Relaxed structures: CaBi2F8

The outermost plane of F on both faces of a (100) film of CaBi2F8 was replaced by H, Cl or Br. The film has 33 atoms in its cell. They relaxed, at the in-plane lattice that an earlier step gave it.

A (100) film of CaBi2F8, about 8 Å thick (on the ordered crystal's own axes), relaxed in PBEsol:
33
Lattice="11.0874 0 0 0 5.5719 0 0 0 21.199" pbc="T T F"
F 4.068 1.377 6.553
F 7.02 1.377 6.553
F 4.068 4.195 6.553
F 7.02 4.195 6.553
Ca 5.544 2.786 7.548
Bi 3.02 0 7.793
Bi 8.067 0 7.793
F 4.112 1.386 9.092
F 6.975 1.386 9.092
F 4.112 4.186 9.092
F 6.975 4.186 9.092
F 1.448 1.373 9.305
F 9.639 1.373 9.305
F 1.448 4.199 9.305
F 9.639 4.199 9.305
Ca 0 0 10.599
Bi 2.654 2.786 10.599
Bi 8.434 2.786 10.599
F 1.448 1.373 11.894
F 9.639 1.373 11.894
F 1.448 4.199 11.894
F 9.639 4.199 11.894
F 4.112 1.386 12.107
F 6.975 1.386 12.107
F 4.112 4.186 12.107
F 6.975 4.186 12.107
Bi 3.02 0 13.406
Bi 8.067 0 13.406
Ca 5.544 2.786 13.651
F 4.068 1.377 14.646
F 7.02 1.377 14.646
F 4.068 4.195 14.646
F 7.02 4.195 14.646

A (100) film of CaBi2F8, about 8 Å thick (on the ordered crystal's own axes), relaxed in r2SCAN:
33
Lattice="11.0874 0 0 0 5.5719 0 0 0 21.199" pbc="T T F"
F 4.079 1.367 6.505
F 7.008 1.367 6.505
F 4.079 4.205 6.505
F 7.008 4.205 6.505
Ca 5.544 2.786 7.534
Bi 3.021 0 7.727
Bi 8.067 0 7.727
F 4.104 1.37 9.03
F 6.983 1.37 9.03
F 4.104 4.202 9.03
F 6.983 4.202 9.03
F 1.448 1.387 9.315
F 9.64 1.387 9.315
F 1.448 4.184 9.315
F 9.64 4.184 9.315
Ca 0 0 10.599
Bi 2.637 2.786 10.599
Bi 8.45 2.786 10.599
F 1.448 1.387 11.884
F 9.64 1.387 11.884
F 1.448 4.184 11.884
F 9.64 4.184 11.884
F 4.104 1.37 12.169
F 6.983 1.37 12.169
F 4.104 4.202 12.169
F 6.983 4.202 12.169
Bi 3.021 0 13.472
Bi 8.067 0 13.472
Ca 5.544 2.786 13.665
F 4.079 1.367 14.694
F 7.008 1.367 14.694
F 4.079 4.205 14.694
F 7.008 4.205 14.694

A (100) film of CaBi2F8, about 8 Å thick (on the ordered crystal's own axes), with H for the outermost F, relaxed in PBEsol:
33
Lattice="11.0874 0 0 0 5.5719 0 0 0 21.0951" pbc="T T F"
H 4.178 1.243 6.477
H 6.909 1.243 6.477
H 4.178 4.329 6.477
H 6.909 4.329 6.477
Bi 3.109 0 7.455
Bi 7.978 0 7.455
Ca 5.544 2.786 7.975
F 4.118 1.352 8.933
F 6.969 1.352 8.933
F 4.118 4.22 8.933
F 6.969 4.22 8.933
F 1.399 1.408 9.259
F 9.688 1.408 9.259
F 1.399 4.164 9.259
F 9.688 4.164 9.259
Ca 0 0 10.548
Bi 2.483 2.786 10.548
Bi 8.604 2.786 10.548
F 1.399 1.408 11.836
F 9.688 1.408 11.836
F 1.399 4.164 11.836
F 9.688 4.164 11.836
F 4.118 1.352 12.163
F 6.969 1.352 12.163
F 4.118 4.22 12.163
F 6.969 4.22 12.163
Ca 5.544 2.786 13.12
Bi 3.109 0 13.64
Bi 7.978 0 13.64
H 4.178 1.243 14.619
H 6.909 1.243 14.619
H 4.178 4.329 14.619
H 6.909 4.329 14.619

A (100) film of CaBi2F8, about 8 Å thick (on the ordered crystal's own axes), with H for the outermost F, relaxed in r2SCAN:
33
Lattice="11.0874 0 0 0 5.5719 0 0 0 21.0951" pbc="T T F"
H 4.138 1.238 6.394
H 6.95 1.238 6.394
H 4.138 4.333 6.394
H 6.95 4.333 6.394
Bi 3.09 0 7.376
Bi 7.997 0 7.376
Ca 5.544 2.786 7.907
F 4.11 1.339 8.846
F 6.978 1.339 8.846
F 4.11 4.233 8.846
F 6.978 4.233 8.846
F 1.402 1.421 9.269
F 9.685 1.421 9.269
F 1.402 4.151 9.269
F 9.685 4.151 9.269
Ca 0 0 10.548
Bi 2.489 2.786 10.548
Bi 8.599 2.786 10.548
F 1.402 1.421 11.826
F 9.685 1.421 11.826
F 1.402 4.151 11.826
F 9.685 4.151 11.826
F 4.11 1.339 12.249
F 6.978 1.339 12.249
F 4.11 4.233 12.249
F 6.978 4.233 12.249
Ca 5.544 2.786 13.188
Bi 3.09 0 13.719
Bi 7.997 0 13.719
H 4.138 1.238 14.701
H 6.95 1.238 14.701
H 4.138 4.333 14.701
H 6.95 4.333 14.701

A (100) film of CaBi2F8, about 8 Å thick (on the ordered crystal's own axes), with Cl for the outermost F, relaxed in PBEsol:
33
Lattice="11.0874 0 0 0 5.5719 0 0 0 21.0951" pbc="T T F"
Cl 3.825 1.426 5.846
Cl 7.263 1.426 5.846
Cl 3.825 4.146 5.846
Cl 7.263 4.146 5.846
Bi 2.85 0 7.644
Bi 8.238 0 7.644
Ca 5.544 2.786 7.597
F 4.093 1.408 8.86
F 6.995 1.408 8.86
F 4.093 4.164 8.86
F 6.995 4.164 8.86
F 1.416 1.412 9.285
F 9.672 1.412 9.285
F 1.416 4.16 9.285
F 9.672 4.16 9.285
Ca 0 0 10.548
Bi 2.628 2.786 10.548
Bi 8.459 2.786 10.548
F 1.416 1.412 11.81
F 9.672 1.412 11.81
F 1.416 4.16 11.81
F 9.672 4.16 11.81
F 4.093 1.408 12.235
F 6.995 1.408 12.235
F 4.093 4.164 12.235
F 6.995 4.164 12.235
Bi 2.85 0 13.451
Bi 8.238 0 13.451
Ca 5.544 2.786 13.498
Cl 3.825 1.426 15.249
Cl 7.263 1.426 15.249
Cl 3.825 4.146 15.249
Cl 7.263 4.146 15.249

A (100) film of CaBi2F8, about 8 Å thick (on the ordered crystal's own axes), with Cl for the outermost F, relaxed in r2SCAN:
33
Lattice="11.0874 0 0 0 5.5719 0 0 0 21.0951" pbc="T T F"
Cl 3.802 1.423 5.752
Cl 7.285 1.423 5.752
Cl 3.802 4.149 5.752
Cl 7.285 4.149 5.752
Ca 5.544 2.786 7.518
Bi 2.833 0 7.551
Bi 8.255 0 7.551
F 4.081 1.389 8.752
F 7.006 1.389 8.752
F 4.081 4.183 8.752
F 7.006 4.183 8.752
F 1.422 1.426 9.294
F 9.665 1.426 9.294
F 1.422 4.146 9.294
F 9.665 4.146 9.294
Ca 0 0 10.548
Bi 2.614 2.786 10.548
Bi 8.473 2.786 10.548
F 1.422 1.426 11.801
F 9.665 1.426 11.801
F 1.422 4.146 11.801
F 9.665 4.146 11.801
F 4.081 1.389 12.343
F 7.006 1.389 12.343
F 4.081 4.183 12.343
F 7.006 4.183 12.343
Bi 2.833 0 13.544
Bi 8.255 0 13.544
Ca 5.544 2.786 13.577
Cl 3.802 1.423 15.343
Cl 7.285 1.423 15.343
Cl 3.802 4.149 15.343
Cl 7.285 4.149 15.343

A (100) film of CaBi2F8, about 8 Å thick (on the ordered crystal's own axes), with Br for the outermost F, relaxed in PBEsol:
33
Lattice="11.0874 0 0 0 5.5719 0 0 0 21.0951" pbc="T T F"
Br 3.724 1.421 5.597
Br 7.364 1.421 5.597
Br 3.724 4.151 5.597
Br 7.364 4.151 5.597
Bi 2.742 0 7.692
Bi 8.346 0 7.692
Ca 5.544 2.786 7.688
F 4.071 1.468 8.874
F 7.017 1.468 8.874
F 4.071 4.104 8.874
F 7.017 4.104 8.874
F 1.428 1.383 9.267
F 9.659 1.383 9.267
F 1.428 4.189 9.267
F 9.659 4.189 9.267
Ca 0 0 10.548
Bi 2.69 2.786 10.548
Bi 8.398 2.786 10.548
F 1.428 1.383 11.828
F 9.659 1.383 11.828
F 1.428 4.189 11.828
F 9.659 4.189 11.828
F 4.071 1.468 12.221
F 7.017 1.468 12.221
F 4.071 4.104 12.221
F 7.017 4.104 12.221
Bi 2.742 0 13.403
Bi 8.346 0 13.403
Ca 5.544 2.786 13.407
Br 3.724 1.421 15.498
Br 7.364 1.421 15.498
Br 3.724 4.151 15.498
Br 7.364 4.151 15.498

A (100) film of CaBi2F8, about 8 Å thick (on the ordered crystal's own axes), with Br for the outermost F, relaxed in r2SCAN:
33
Lattice="11.0874 0 0 0 5.5719 0 0 0 21.0951" pbc="T T F"
Br 3.691 1.42 5.522
Br 7.396 1.42 5.522
Br 3.691 4.152 5.522
Br 7.396 4.152 5.522
Bi 2.708 0 7.613
Bi 8.379 0 7.613
Ca 5.544 2.786 7.615
F 4.052 1.45 8.777
F 7.035 1.45 8.777
F 4.052 4.122 8.777
F 7.035 4.122 8.777
F 1.435 1.401 9.283
F 9.652 1.401 9.283
F 1.435 4.171 9.283
F 9.652 4.171 9.283
Ca 0 0 10.548
Bi 2.676 2.786 10.548
Bi 8.411 2.786 10.548
F 1.435 1.401 11.812
F 9.652 1.401 11.812
F 1.435 4.171 11.812
F 9.652 4.171 11.812
F 4.052 1.45 12.318
F 7.035 1.45 12.318
F 4.052 4.122 12.318
F 7.035 4.122 12.318
Bi 2.708 0 13.482
Bi 8.379 0 13.482
Ca 5.544 2.786 13.48
Br 3.691 1.42 15.573
Br 7.396 1.42 15.573
Br 3.691 4.152 15.573
Br 7.396 4.152 15.573
